Relaxed structures: Fd-3m ZnGa2O4(100) on Pnma CuSbS2(001)

2 cells of ZnGa2O4(100) on 3 of CuSbS2(001), with [011] along [100]; the film is strained by +2.7% and −3.9% in the plane and +0.8% along its normal. The learned potential PET-MAD placed the film on the substrate, for up to three pairs of terminations. DFT then relaxed up to 6 Å on each side of the interface, with the rest of the substrate held and the rest of the film rigid, and the same atoms of each slab alone.

The interface (24 Cu, 36 Ga, 72 O, 48 S, 24 Sb and 18 Zn atoms), relaxed in r2SCAN+rVV10:
222
Lattice="0 6.0424 0 -11.3064 0 0 0 0 60.48" pbc="T T F"
Sb -10.359 4.495 6.589
Sb -6.59 4.495 6.589
Sb -2.821 4.495 6.589
S -10.359 0.781 6.968
S -6.591 0.781 6.968
S -2.822 0.781 6.968
Cu -8.473 1.495 8.036
Cu -4.704 1.495 8.036
Cu -0.935 1.495 8.036
S -8.476 3.757 8.165
S -4.707 3.757 8.165
S -0.938 3.757 8.165
S -8.484 0.765 10.201
S -4.715 0.765 10.201
S -0.946 0.765 10.201
Cu -8.481 4.528 10.3
Cu -4.712 4.528 10.3
Cu -0.943 4.528 10.3
S -10.364 3.774 11.359
S -6.595 3.774 11.359
S -2.827 3.774 11.359
Sb -10.364 1.37 11.843
Sb -6.595 1.37 11.843
Sb -2.827 1.37 11.843
Sb -8.48 4.672 13.676
Sb -4.711 4.672 13.676
Sb -0.942 4.672 13.676
S -8.48 2.269 14.16
S -4.711 2.269 14.16
S -0.942 2.269 14.16
Cu -10.364 1.515 15.244
Cu -6.595 1.515 15.244
Cu -2.827 1.515 15.244
S -10.364 5.284 15.33
S -6.595 5.284 15.33
S -2.827 5.284 15.33
S -10.364 2.263 17.397
S -6.595 2.263 17.397
S -2.827 2.263 17.397
Cu -10.364 4.536 17.483
Cu -6.595 4.536 17.483
Cu -2.827 4.536 17.483
S -8.48 5.29 18.566
S -4.711 5.29 18.566
S -0.942 5.29 18.566
Sb -8.48 1.651 19.051
Sb -4.711 1.651 19.051
Sb -0.942 1.651 19.051
Sb -10.364 4.391 20.884
Sb -6.595 4.391 20.884
Sb -2.827 4.391 20.884
S -10.364 0.752 21.368
S -6.595 0.752 21.368
S -2.827 0.752 21.368
Cu -8.48 1.506 22.451
Cu -4.711 1.506 22.451
Cu -0.942 1.506 22.451
S -8.48 3.78 22.538
S -4.711 3.78 22.538
S -0.942 3.78 22.538
S -8.48 0.758 24.604
S -4.711 0.758 24.604
S -0.942 0.758 24.604
Cu -8.48 4.527 24.691
Cu -4.711 4.527 24.691
Cu -0.942 4.527 24.691
S -10.364 3.774 25.774
S -6.595 3.774 25.774
S -2.827 3.774 25.774
Sb -10.364 1.37 26.258
Sb -6.595 1.37 26.258
Sb -2.827 1.37 26.258
Sb -8.48 4.672 28.091
Sb -4.711 4.672 28.091
Sb -0.942 4.672 28.091
S -8.48 2.269 28.576
S -4.711 2.269 28.576
S -0.942 2.269 28.576
Cu -2.827 1.511 29.613
Cu -10.341 1.575 29.748
Cu -6.619 1.575 29.748
S -2.827 5.258 29.722
S -10.329 5.333 29.774
S -6.631 5.333 29.774
S -2.826 2.186 31.825
S -10.823 2.386 31.81
S -6.135 2.387 31.81
Cu -9.873 4.471 31.76
Cu -7.086 4.471 31.76
Sb -4.617 0.618 32.575
Sb -1.035 0.617 32.575
Sb -8.479 1.329 33.178
S -8.48 4.839 33.428
Cu -2.826 3.688 33.459
O -4.33 1.219 34.503
O -1.322 1.218 34.503
S -4.678 4.346 34.484
S -0.974 4.345 34.484
O -9.759 1.513 34.776
O -7.199 1.513 34.776
Ga -11.301 2.428 34.974
Ga -5.657 2.429 34.974
Zn -2.826 1.275 35.795
Zn -8.479 1.276 36.237
Ga -4.256 4.384 36.838
Ga -1.396 4.385 36.838
O -11.242 2.871 36.856
O -5.717 2.87 36.856
O -2.826 2.951 36.969
O -11.254 5.601 37.013
O -5.704 5.601 37.014
O -2.826 5.732 37.013
O -8.479 3.028 37.152
Ga -9.958 4.317 37.219
Ga -7 4.316 37.219
O -8.479 5.631 37.169
Zn -5.647 1.214 37.997
Zn -0.005 1.214 37.997
O -4.109 4.293 38.926
O -1.543 4.292 38.926
Ga -2.827 2.797 39.015
O -9.773 4.285 39.121
O -7.185 4.285 39.121
Ga -2.825 5.805 39.052
O -9.77 1.283 39.201
O -7.188 1.284 39.201
O -4.113 1.283 39.18
O -1.539 1.285 39.179
Ga -8.48 2.788 39.156
Ga -8.479 5.814 39.157
Zn -5.565 4.301 40.217
Zn -0.087 4.302 40.217
O -8.483 2.656 41.081
O -2.83 2.656 41.081
O -8.474 5.951 41.081
O -2.821 5.951 41.081
Ga -9.893 1.282 41.192
Ga -7.066 1.282 41.192
Ga -4.24 1.282 41.192
Ga -1.413 1.282 41.192
O -5.656 2.656 41.303
O -0.003 2.656 41.303
O -11.302 5.95 41.304
O -5.649 5.95 41.304
Zn -8.48 4.304 42.18
Zn -2.827 4.304 42.18
O -10.011 1.279 43.191
O -6.95 1.286 43.19
O -4.358 1.279 43.191
O -1.297 1.286 43.19
Ga -5.654 2.794 43.288
Ga 0 2.794 43.288
Ga -5.653 5.815 43.29
Ga 0.001 5.815 43.29
O -10.011 4.301 43.386
O -6.951 4.308 43.387
O -4.357 4.301 43.386
O -1.298 4.308 43.387
Zn -8.481 1.282 44.396
Zn -2.828 1.282 44.396
O -11.301 2.93 45.274
O -5.648 2.93 45.274
O -5.656 5.677 45.274
O -0.003 5.677 45.274
Ga -9.893 4.303 45.385
Ga -7.066 4.303 45.385
Ga -4.24 4.303 45.385
Ga -1.413 4.303 45.385
O -8.476 2.929 45.497
O -2.822 2.929 45.497
O -8.483 5.677 45.496
O -2.829 5.677 45.496
Zn -5.653 1.283 46.374
Zn 0 1.283 46.374
O -9.777 4.308 47.383
O -7.184 4.3 47.384
O -4.123 4.308 47.383
O -1.531 4.3 47.384
Ga -8.479 2.794 47.483
Ga -2.826 2.794 47.483
Ga -8.48 5.815 47.481
Ga -2.827 5.815 47.481
O -9.778 1.286 47.581
O -7.184 1.279 47.579
O -4.125 1.286 47.581
O -1.531 1.279 47.579
Zn -5.654 4.3 48.563
Zn 0 4.3 48.563
O -8.477 2.652 49.467
O -2.824 2.652 49.467
O -8.485 5.958 49.466
O -2.831 5.958 49.466
Ga -9.895 1.305 49.586
Ga -7.062 1.262 49.58
Ga -4.242 1.305 49.586
Ga -1.409 1.262 49.58
O -5.674 2.664 49.664
O -0.021 2.664 49.664
O -11.281 5.943 49.655
O -5.628 5.943 49.655
Zn -8.494 4.305 50.509
Zn -2.841 4.305 50.509
O -6.909 1.248 51.577
O -1.256 1.248 51.577
O -10.046 1.304 51.596
O -4.393 1.304 51.596
Ga -5.722 2.821 51.622
Ga -0.069 2.821 51.622
Ga -11.236 5.775 51.603
Ga -5.583 5.775 51.603
O -10.031 4.224 51.796
O -4.378 4.224 51.796
O -6.944 4.384 51.787
O -1.29 4.384 51.787
Zn -8.468 1.277 52.933
Zn -2.815 1.277 52.933
Ga -8.405 4.298 53.395
Ga -2.752 4.298 53.395
O -7.826 2.748 53.853
O -2.173 2.748 53.853
O -8.999 5.83 53.884
O -3.346 5.83 53.884

The strained slab of Fd-3m ZnGa2O4(100) alone (36 Ga, 72 O and 18 Zn atoms), relaxed in r2SCAN+rVV10:
126
Lattice="0 6.0424 0 -11.3064 0 0 0 0 33.6" pbc="T T F"
O -9.629 0.91 7.132
O -1.572 0.927 7.21
O -4.415 1.59 7.175
O -7.266 3.403 7.605
Ga -11.258 0.717 7.684
Ga -5.736 2.51 7.695
Zn -8.621 2.048 8.079
Zn -2.974 1.298 8.372
O -0.021 3.097 9.419
O -5.691 5.561 9.442
O -0.034 5.743 9.393
Ga -7.138 4.318 9.47
O -5.622 2.919 9.573
O -2.864 3.016 9.648
Ga -1.427 4.347 9.667
O -8.53 5.624 9.684
O -2.87 5.669 9.68
O -8.602 2.973 9.767
Ga -4.325 4.346 9.798
Ga -9.977 4.393 9.786
Zn -5.666 1.15 10.546
Zn -11.285 1.447 10.566
O -7.197 4.299 11.594
O -1.534 4.337 11.609
Ga -8.464 2.807 11.7
Ga -2.837 2.799 11.682
O -9.804 4.344 11.687
O -4.112 4.323 11.692
Ga -8.452 5.834 11.655
Ga -2.816 5.855 11.693
O -9.786 1.303 11.79
O -7.171 1.287 11.783
O -4.125 1.288 11.774
O -1.521 1.321 11.766
Zn -5.711 4.316 12.82
Zn -0.024 4.323 12.853
O -8.482 2.672 13.672
O -2.829 2.672 13.672
O -8.474 5.967 13.672
O -2.82 5.967 13.672
Ga -9.892 1.298 13.783
Ga -7.066 1.298 13.783
Ga -4.239 1.298 13.783
Ga -1.413 1.298 13.783
O -5.655 2.672 13.894
O -0.002 2.672 13.894
O -11.302 5.966 13.896
O -5.648 5.966 13.896
Zn -8.479 4.32 14.772
Zn -2.826 4.32 14.772
O -10.01 1.294 15.782
O -6.949 1.302 15.782
O -4.357 1.294 15.782
O -1.296 1.302 15.782
Ga -5.653 2.81 15.88
Ga 0 2.81 15.88
Ga -11.305 5.831 15.881
Ga -5.652 5.831 15.881
O -10.01 4.316 15.977
O -6.951 4.324 15.979
O -4.357 4.316 15.977
O -1.298 4.324 15.979
Zn -8.48 1.298 16.988
Zn -2.827 1.298 16.988
O -11.3 2.946 17.866
O -5.647 2.946 17.866
O -5.656 5.693 17.866
O -0.003 5.693 17.866
Ga -9.892 4.319 17.976
Ga -7.066 4.319 17.976
Ga -4.239 4.319 17.976
Ga -1.413 4.319 17.976
O -8.475 2.945 18.089
O -2.822 2.945 18.089
O -8.482 5.693 18.087
O -2.829 5.693 18.087
Zn -5.653 1.299 18.965
Zn 0.001 1.299 18.965
O -9.776 4.324 19.975
O -7.184 4.316 19.975
O -4.123 4.324 19.975
O -1.531 4.316 19.975
Ga -8.479 2.81 20.075
Ga -2.826 2.81 20.075
Ga -8.479 5.831 20.073
Ga -2.826 5.831 20.073
O -9.777 1.302 20.172
O -7.183 1.295 20.171
O -4.124 1.302 20.172
O -1.53 1.295 20.171
Zn -5.653 4.316 21.155
Zn 0 4.316 21.155
O -8.476 2.668 22.058
O -2.823 2.668 22.058
O -8.484 5.974 22.057
O -2.831 5.974 22.057
Ga -9.895 1.321 22.178
Ga -7.062 1.278 22.172
Ga -4.242 1.321 22.178
Ga -1.409 1.278 22.172
O -11.281 5.959 22.246
O -5.628 5.959 22.246
O -5.673 2.68 22.256
O -0.02 2.68 22.256
Zn -8.494 4.321 23.1
Zn -2.84 4.321 23.1
O -10.045 1.32 24.188
O -6.908 1.264 24.169
O -4.392 1.32 24.188
O -1.255 1.264 24.169
Ga -5.722 2.837 24.213
Ga -0.069 2.837 24.213
Ga -11.236 5.791 24.194
Ga -5.583 5.791 24.194
O -10.031 4.24 24.387
O -4.378 4.24 24.387
O -6.943 4.4 24.379
O -1.29 4.4 24.379
Zn -8.467 1.293 25.525
Zn -2.814 1.293 25.525
Ga -8.404 4.314 25.986
Ga -2.751 4.314 25.986
O -7.826 2.764 26.445
O -2.172 2.764 26.445
O -8.998 5.846 26.475
O -3.345 5.846 26.475

The interface (24 Cu, 36 Ga, 72 O, 48 S, 24 Sb and 18 Zn atoms), relaxed in r2SCAN+rVV10:
222
Lattice="0 6.0424 0 -11.3064 0 0 0 0 61.44" pbc="T T F"
S -10.365 2.344 6.833
S -6.596 2.344 6.833
S -2.828 2.344 6.833
Cu -10.361 4.447 7.499
Cu -6.593 4.447 7.499
Cu -2.824 4.447 7.499
S -8.477 5.472 7.925
S -4.709 5.472 7.925
S -0.94 5.472 7.925
Sb -8.48 1.808 8.476
Sb -4.711 1.808 8.476
Sb -0.942 1.808 8.476
Sb -10.367 4.441 10.458
Sb -6.598 4.441 10.458
Sb -2.829 4.441 10.458
S -10.364 0.787 10.918
S -6.596 0.787 10.918
S -2.827 0.787 10.918
Cu -8.48 1.506 11.984
Cu -4.711 1.506 11.984
Cu -0.942 1.506 11.984
S -8.48 3.78 12.07
S -4.711 3.78 12.07
S -0.942 3.78 12.07
S -8.48 0.758 14.137
S -4.711 0.758 14.137
S -0.942 0.758 14.137
Cu -8.48 4.527 14.223
Cu -4.711 4.527 14.223
Cu -0.942 4.527 14.223
S -10.364 3.774 15.306
S -6.595 3.774 15.306
S -2.827 3.774 15.306
Sb -10.364 1.37 15.791
Sb -6.595 1.37 15.791
Sb -2.827 1.37 15.791
Sb -8.48 4.672 17.624
Sb -4.711 4.672 17.624
Sb -0.942 4.672 17.624
S -8.48 2.269 18.108
S -4.711 2.269 18.108
S -0.942 2.269 18.108
Cu -10.364 1.515 19.192
Cu -6.595 1.515 19.192
Cu -2.827 1.515 19.192
S -10.364 5.284 19.278
S -6.595 5.284 19.278
S -2.827 5.284 19.278
S -10.364 2.263 21.344
S -6.595 2.263 21.344
S -2.827 2.263 21.344
Cu -10.364 4.536 21.431
Cu -6.595 4.536 21.431
Cu -2.827 4.536 21.431
S -8.48 5.29 22.514
S -4.711 5.29 22.514
S -0.942 5.29 22.514
Sb -8.48 1.651 22.998
Sb -4.711 1.651 22.998
Sb -0.942 1.651 22.998
Sb -10.364 4.391 24.831
Sb -6.595 4.391 24.831
Sb -2.827 4.391 24.831
S -10.364 0.752 25.316
S -6.595 0.752 25.316
S -2.827 0.752 25.316
Cu -8.48 1.506 26.399
Cu -4.711 1.506 26.399
Cu -0.942 1.506 26.399
S -8.48 3.78 26.485
S -4.711 3.78 26.485
S -0.942 3.78 26.485
S -8.48 0.758 28.552
S -4.711 0.758 28.552
S -0.942 0.758 28.552
Cu -8.48 4.527 28.638
Cu -4.711 4.527 28.638
Cu -0.942 4.527 28.638
S -6.62 3.741 29.659
S -10.356 3.784 29.715
S -2.833 3.795 29.784
Sb -6.589 1.352 30.108
Sb -10.368 1.404 30.154
Sb -2.787 1.333 30.354
Sb -4.528 4.507 31.669
S -0.937 2.068 32.323
S -4.617 2.171 32.362
Sb -0.705 4.47 32.54
S -8.463 0.058 33.058
Sb -7.631 2.585 33.441
S -2.883 5.232 33.49
Cu -2.584 1.383 33.682
Cu -6.776 0.309 34.349
Cu -10.065 6.016 34.47
S -5.96 4.086 34.838
S -0.098 4.22 34.978
O -8.549 2.783 35.215
O -2.847 2.541 35.263
O -0.047 0.973 35.55
O -5.645 0.98 35.613
Ga -10.291 2.43 35.637
Ga -4.58 2.466 35.638
Zn -1.84 3.618 36.505
Zn -7.401 3.674 36.648
Ga -0.202 0.582 37.418
Ga -5.815 0.622 37.492
O -10.02 2.147 37.507
O -4.404 2.124 37.548
O -4.368 5.437 37.529
O -10.013 5.45 37.519
O -1.64 5.308 37.636
O -7.266 2.019 37.728
O -1.59 1.996 37.721
O -7.288 5.363 37.677
Ga -8.73 0.714 37.827
Ga -3.057 0.697 37.778
Zn -10.01 3.822 38.601
Zn -4.345 3.817 38.608
O -0.251 0.648 39.554
O -5.909 0.671 39.575
O -8.487 0.694 39.706
O -2.828 0.674 39.677
Ga -7.155 2.193 39.709
Ga -1.495 2.175 39.691
Ga -7.175 5.217 39.713
Ga -1.523 5.199 39.689
O -8.47 3.713 39.798
O -5.887 3.711 39.793
O -2.812 3.698 39.8
O -0.229 3.698 39.791
Zn -10.082 0.678 40.827
Zn -4.401 0.68 40.82
O -7.183 2.327 41.681
O -1.53 2.327 41.681
O -7.174 5.074 41.681
O -1.521 5.074 41.681
Ga -8.593 3.701 41.791
Ga -5.766 3.701 41.791
Ga -2.94 3.701 41.791
Ga -0.113 3.701 41.791
O -10.009 2.327 41.903
O -4.356 2.327 41.903
O -10.002 5.075 41.904
O -4.349 5.075 41.904
Zn -7.18 0.679 42.78
Zn -1.526 0.679 42.78
O -11.303 3.696 43.79
O -8.711 3.704 43.79
O -5.65 3.696 43.79
O -3.058 3.704 43.79
Ga -10.007 2.189 43.888
Ga -4.353 2.189 43.888
Ga -10.006 5.21 43.89
Ga -4.353 5.21 43.89
O -11.305 0.675 43.987
O -8.71 0.682 43.986
O -5.651 0.675 43.987
O -3.057 0.682 43.986
Zn -7.181 3.701 44.996
Zn -1.528 3.701 44.996
O -10.001 2.053 45.874
O -4.348 2.053 45.874
O -10.009 5.348 45.874
O -4.356 5.348 45.874
Ga -8.593 0.68 45.985
Ga -5.766 0.68 45.985
Ga -2.94 0.68 45.985
Ga -0.113 0.68 45.985
O -7.176 2.054 46.097
O -1.522 2.054 46.097
O -7.183 5.348 46.096
O -1.529 5.348 46.096
Zn -10.006 3.7 46.973
Zn -4.353 3.7 46.973
O -8.476 0.675 47.983
O -5.884 0.683 47.984
O -2.823 0.675 47.983
O -0.231 0.683 47.984
Ga -7.179 2.189 48.083
Ga -1.526 2.189 48.083
Ga -7.18 5.21 48.081
Ga -1.527 5.21 48.081
O -8.478 3.696 48.181
O -5.884 3.703 48.179
O -2.825 3.696 48.181
O -0.231 3.703 48.179
Zn -10.008 0.615 49.179
Zn -4.355 0.615 49.179
O -7.187 2.334 50.057
O -1.534 2.334 50.057
O -7.172 5.066 50.071
O -1.518 5.066 50.071
O -9.92 2.305 50.211
O -4.267 2.305 50.211
Ga -8.578 3.738 50.203
Ga -5.733 3.67 50.151
Ga -2.924 3.738 50.203
Ga -0.08 3.67 50.151
O -10.001 5.058 50.333
O -4.348 5.058 50.333
Zn -7.326 0.678 51.102
Zn -1.673 0.678 51.102
Ga -9.91 2.104 52.128
Ga -4.256 2.104 52.128
O -11.255 3.547 52.074
O -5.601 3.547 52.074
O -5.683 0.792 52.225
O -0.03 0.792 52.225
O -8.722 3.677 52.332
O -3.069 3.677 52.332
Ga -10.155 5.166 52.418
Ga -4.502 5.166 52.418
O -8.78 0.577 52.473
O -3.127 0.577 52.473
Zn -7.022 3.599 53.467
Zn -1.369 3.599 53.467
Ga -6.553 0.658 53.956
Ga -0.9 0.658 53.956
O -5.809 5.091 54.089
O -0.156 5.091 54.089
O -7.1 2.132 54.641
O -1.447 2.132 54.641

The strained slab of Fd-3m ZnGa2O4(100) alone (36 Ga, 72 O and 18 Zn atoms), relaxed in r2SCAN+rVV10:
126
Lattice="0 6.0424 0 -11.3064 0 0 0 0 33.6" pbc="T T F"
O -8.764 3.323 7.087
O -3.111 3.323 7.087
O -5.758 1.161 7.385
O -0.105 1.161 7.384
Ga -10.085 2.288 7.477
Ga -4.432 2.288 7.477
Zn -7.749 3.671 8.602
Zn -2.096 3.671 8.602
Ga -5.868 0.637 9.205
Ga -0.214 0.637 9.204
O -10.017 2.078 9.431
O -4.364 2.078 9.431
O -10.076 5.423 9.385
O -4.423 5.423 9.385
O -7.291 5.331 9.512
O -1.637 5.331 9.512
O -7.301 1.988 9.606
O -1.647 1.988 9.607
Ga -8.76 0.644 9.742
Ga -3.107 0.644 9.742
Zn -10.036 3.794 10.471
Zn -4.383 3.794 10.472
O -5.922 0.648 11.453
O -0.268 0.648 11.453
O -8.492 0.638 11.603
O -2.838 0.638 11.603
Ga -7.159 2.156 11.58
Ga -1.505 2.156 11.58
Ga -7.155 5.194 11.589
Ga -1.501 5.194 11.589
O -8.475 3.692 11.665
O -5.891 3.679 11.676
O -2.821 3.692 11.665
O -0.238 3.679 11.676
Zn -10.094 0.656 12.709
Zn -4.441 0.656 12.709
O -7.19 2.303 13.564
O -1.537 2.303 13.564
O -7.181 5.051 13.564
O -1.528 5.051 13.564
Ga -8.6 3.678 13.675
Ga -5.774 3.678 13.675
Ga -2.947 3.678 13.675
Ga -0.12 3.678 13.675
O -10.017 2.304 13.786
O -4.364 2.304 13.786
O -10.01 5.052 13.787
O -4.356 5.052 13.787
Zn -7.187 0.655 14.664
Zn -1.534 0.655 14.664
O -8.718 3.681 15.674
O -5.657 3.673 15.674
O -3.065 3.681 15.674
O -0.004 3.673 15.674
Ga -10.014 2.165 15.771
Ga -4.361 2.165 15.771
Ga -10.013 5.187 15.773
Ga -4.36 5.187 15.773
O -8.718 0.659 15.869
O -5.659 0.652 15.871
O -3.065 0.659 15.869
O -0.006 0.652 15.871
Zn -7.188 3.678 16.88
Zn -1.535 3.678 16.88
O -10.008 2.029 17.758
O -4.355 2.029 17.758
O -10.017 5.325 17.758
O -4.364 5.325 17.758
Ga -8.6 0.657 17.868
Ga -5.774 0.657 17.868
Ga -2.947 0.657 17.868
Ga -0.12 0.657 17.868
O -7.183 2.03 17.981
O -1.53 2.03 17.981
O -7.19 5.325 17.979
O -1.537 5.325 17.979
Zn -10.014 3.677 18.857
Zn -4.361 3.677 18.857
O -8.484 0.652 19.867
O -5.892 0.66 19.867
O -2.831 0.652 19.867
O -0.239 0.66 19.867
Ga -7.187 2.165 19.966
Ga -1.533 2.165 19.966
Ga -7.188 5.187 19.965
Ga -1.534 5.187 19.965
O -8.485 3.673 20.064
O -5.891 3.68 20.062
O -2.832 3.673 20.064
O -0.238 3.68 20.062
Zn -10.015 0.592 21.062
Zn -4.362 0.592 21.062
O -7.195 2.311 21.94
O -1.542 2.311 21.94
Ga -5.74 3.647 22.034
Ga -0.087 3.647 22.034
O -7.179 5.043 21.954
O -1.526 5.043 21.954
O -9.927 2.282 22.094
O -4.274 2.282 22.094
Ga -8.585 3.715 22.086
Ga -2.932 3.715 22.086
O -10.008 5.035 22.217
O -4.355 5.035 22.217
Zn -7.334 0.655 22.985
Zn -1.68 0.655 22.985
Ga -9.917 2.081 24.012
Ga -4.264 2.081 24.012
O -11.262 3.524 23.958
O -5.609 3.524 23.958
O -5.69 0.769 24.109
O -0.037 0.769 24.109
O -8.73 3.653 24.216
O -3.076 3.653 24.216
Ga -10.163 5.143 24.302
Ga -4.51 5.143 24.302
O -8.788 0.553 24.357
O -3.135 0.553 24.357
Zn -7.029 3.575 25.351
Zn -1.376 3.575 25.351
Ga -6.56 0.634 25.84
Ga -0.907 0.634 25.84
O -5.817 5.068 25.973
O -0.164 5.068 25.973
O -7.107 2.108 26.524
O -1.454 2.108 26.524

The interface (24 Cu, 36 Ga, 72 O, 48 S, 24 Sb and 18 Zn atoms), relaxed in r2SCAN+rVV10:
222
Lattice="0 6.0424 0 -11.3064 0 0 0 0 61.44" pbc="T T F"
S -10.365 2.344 6.977
S -6.596 2.344 6.977
S -2.828 2.344 6.977
Cu -10.361 4.447 7.643
Cu -6.593 4.447 7.643
Cu -2.824 4.447 7.643
S -8.477 5.472 8.069
S -4.709 5.472 8.069
S -0.94 5.472 8.069
Sb -8.48 1.808 8.62
Sb -4.711 1.808 8.62
Sb -0.942 1.808 8.62
Sb -10.367 4.441 10.602
Sb -6.598 4.441 10.602
Sb -2.829 4.441 10.602
S -10.364 0.787 11.062
S -6.596 0.787 11.062
S -2.827 0.787 11.062
Cu -8.48 1.506 12.128
Cu -4.711 1.506 12.128
Cu -0.942 1.506 12.128
S -8.48 3.78 12.214
S -4.711 3.78 12.214
S -0.942 3.78 12.214
S -8.48 0.758 14.281
S -4.711 0.758 14.281
S -0.942 0.758 14.281
Cu -8.48 4.527 14.367
Cu -4.711 4.527 14.367
Cu -0.942 4.527 14.367
S -10.364 3.774 15.45
S -6.595 3.774 15.45
S -2.827 3.774 15.45
Sb -10.364 1.37 15.935
Sb -6.595 1.37 15.935
Sb -2.827 1.37 15.935
Sb -8.48 4.672 17.768
Sb -4.711 4.672 17.768
Sb -0.942 4.672 17.768
S -8.48 2.269 18.252
S -4.711 2.269 18.252
S -0.942 2.269 18.252
Cu -10.364 1.515 19.335
Cu -6.595 1.515 19.335
Cu -2.827 1.515 19.335
S -10.364 5.284 19.422
S -6.595 5.284 19.422
S -2.827 5.284 19.422
S -10.364 2.263 21.488
S -6.595 2.263 21.488
S -2.827 2.263 21.488
Cu -10.364 4.536 21.575
Cu -6.595 4.536 21.575
Cu -2.827 4.536 21.575
S -8.48 5.29 22.658
S -4.711 5.29 22.658
S -0.942 5.29 22.658
Sb -8.48 1.651 23.142
Sb -4.711 1.651 23.142
Sb -0.942 1.651 23.142
Sb -10.364 4.391 24.975
Sb -6.595 4.391 24.975
Sb -2.827 4.391 24.975
S -10.364 0.752 25.46
S -6.595 0.752 25.46
S -2.827 0.752 25.46
Cu -8.48 1.506 26.543
Cu -4.711 1.506 26.543
Cu -0.942 1.506 26.543
S -8.48 3.78 26.629
S -4.711 3.78 26.629
S -0.942 3.78 26.629
S -8.48 0.758 28.696
S -4.711 0.758 28.696
S -0.942 0.758 28.696
Cu -8.48 4.527 28.782
Cu -4.711 4.527 28.782
Cu -0.942 4.527 28.782
S -10.402 3.733 29.876
S -2.789 3.733 29.876
S -6.596 3.782 29.857
Sb -10.334 1.281 30.371
Sb -2.856 1.282 30.37
Sb -6.595 1.377 30.402
Sb -0.942 4.337 31.933
Sb -8.429 4.722 32.157
Sb -4.762 4.722 32.158
S -8.486 2.239 32.491
S -4.706 2.239 32.492
S -0.943 2.017 32.555
Cu -2.867 1.386 33.75
S -6.596 5.329 33.732
Cu -10.325 1.386 33.75
Cu -6.597 2.361 33.882
S -10.204 5.178 33.943
S -2.989 5.178 33.944
O -10.746 2.323 35.443
O -2.449 2.321 35.444
O -7.909 2.713 35.366
O -5.286 2.714 35.366
Ga -9.459 3.542 35.481
Ga -3.735 3.542 35.482
Zn -0.944 2.554 36.498
Zn -6.598 2.609 36.704
O -9.432 4.278 37.328
O -3.764 4.278 37.328
O -9.413 0.832 37.552
O -3.783 0.832 37.552
O -0.945 4.309 37.623
O -6.598 0.905 37.723
O -0.945 0.899 37.712
O -6.598 4.34 37.72
Ga -10.804 5.647 37.697
Ga -8.054 5.638 37.733
Ga -5.142 5.638 37.732
Ga -2.392 5.648 37.697
Zn -9.43 2.541 38.478
Zn -3.766 2.54 38.478
O -10.961 5.577 39.636
O -2.235 5.578 39.636
Ga -6.597 1.09 39.709
Ga -0.944 1.08 39.696
Ga -6.599 4.094 39.712
Ga -0.945 4.075 39.675
O -7.894 5.598 39.666
O -5.303 5.597 39.665
O -10.945 2.587 39.757
O -7.906 2.594 39.761
O -5.29 2.595 39.76
O -2.251 2.585 39.757
Zn -9.438 5.606 40.839
Zn -3.759 5.606 40.839
O -6.593 1.213 41.67
O -0.94 1.213 41.67
O -6.602 3.96 41.67
O -0.949 3.96 41.67
Ga -10.838 2.586 41.781
Ga -8.012 2.586 41.781
Ga -5.185 2.586 41.781
Ga -2.359 2.586 41.781
O -9.421 1.212 41.894
O -3.768 1.212 41.894
O -9.428 3.96 41.892
O -3.775 3.96 41.892
Zn -6.599 5.608 42.77
Zn -0.946 5.608 42.77
O -10.722 2.59 43.78
O -8.13 2.583 43.78
O -5.069 2.59 43.78
O -2.477 2.583 43.78
Ga -9.425 1.077 43.879
Ga -3.772 1.077 43.879
Ga -9.426 4.098 43.877
Ga -3.772 4.098 43.877
O -10.724 5.612 43.977
O -8.13 5.604 43.975
O -5.07 5.612 43.977
O -2.476 5.604 43.975
Zn -6.6 2.586 44.986
Zn -0.947 2.586 44.986
O -9.428 0.939 45.864
O -3.775 0.939 45.864
O -9.42 4.234 45.864
O -3.767 4.234 45.864
Ga -10.838 5.607 45.974
Ga -8.012 5.607 45.974
Ga -5.185 5.607 45.974
Ga -2.359 5.607 45.974
O -6.602 0.939 46.085
O -0.949 0.939 46.085
O -6.595 4.233 46.087
O -0.941 4.233 46.087
Zn -9.425 2.587 46.963
Zn -3.772 2.587 46.963
O -10.957 5.604 47.973
O -7.896 5.612 47.973
O -5.303 5.604 47.973
O -2.242 5.612 47.973
Ga -6.599 1.077 48.071
Ga -0.946 1.077 48.071
Ga -6.598 4.098 48.072
Ga -0.945 4.098 48.072
O -10.956 2.583 48.169
O -7.897 2.59 48.17
O -5.303 2.583 48.169
O -2.244 2.59 48.17
Zn -9.426 5.604 49.153
Zn -3.773 5.604 49.153
O -6.604 1.22 50.055
O -0.95 1.22 50.055
O -6.596 3.956 50.056
O -0.943 3.956 50.056
O -9.4 1.204 50.244
O -3.747 1.204 50.244
Ga -10.835 2.566 50.17
Ga -8.014 2.609 50.176
Ga -5.182 2.566 50.17
Ga -2.361 2.609 50.176
O -9.446 3.968 50.254
O -3.793 3.968 50.254
Zn -6.613 5.609 51.098
Zn -0.96 5.609 51.098
Ga -9.355 1.037 52.192
Ga -3.702 1.037 52.192
O -10.681 2.552 52.167
O -8.165 2.608 52.186
O -5.028 2.552 52.167
O -2.512 2.608 52.186
Ga -9.495 4.125 52.211
Ga -3.841 4.125 52.211
O -8.15 5.528 52.385
O -2.497 5.528 52.385
O -10.716 5.688 52.377
O -5.063 5.688 52.377
Zn -6.587 2.581 53.523
Zn -0.934 2.581 53.523
Ga -6.524 5.602 53.984
Ga -0.871 5.602 53.984
O -5.945 4.052 54.442
O -0.292 4.052 54.442
O -7.118 1.091 54.473
O -1.465 1.091 54.473
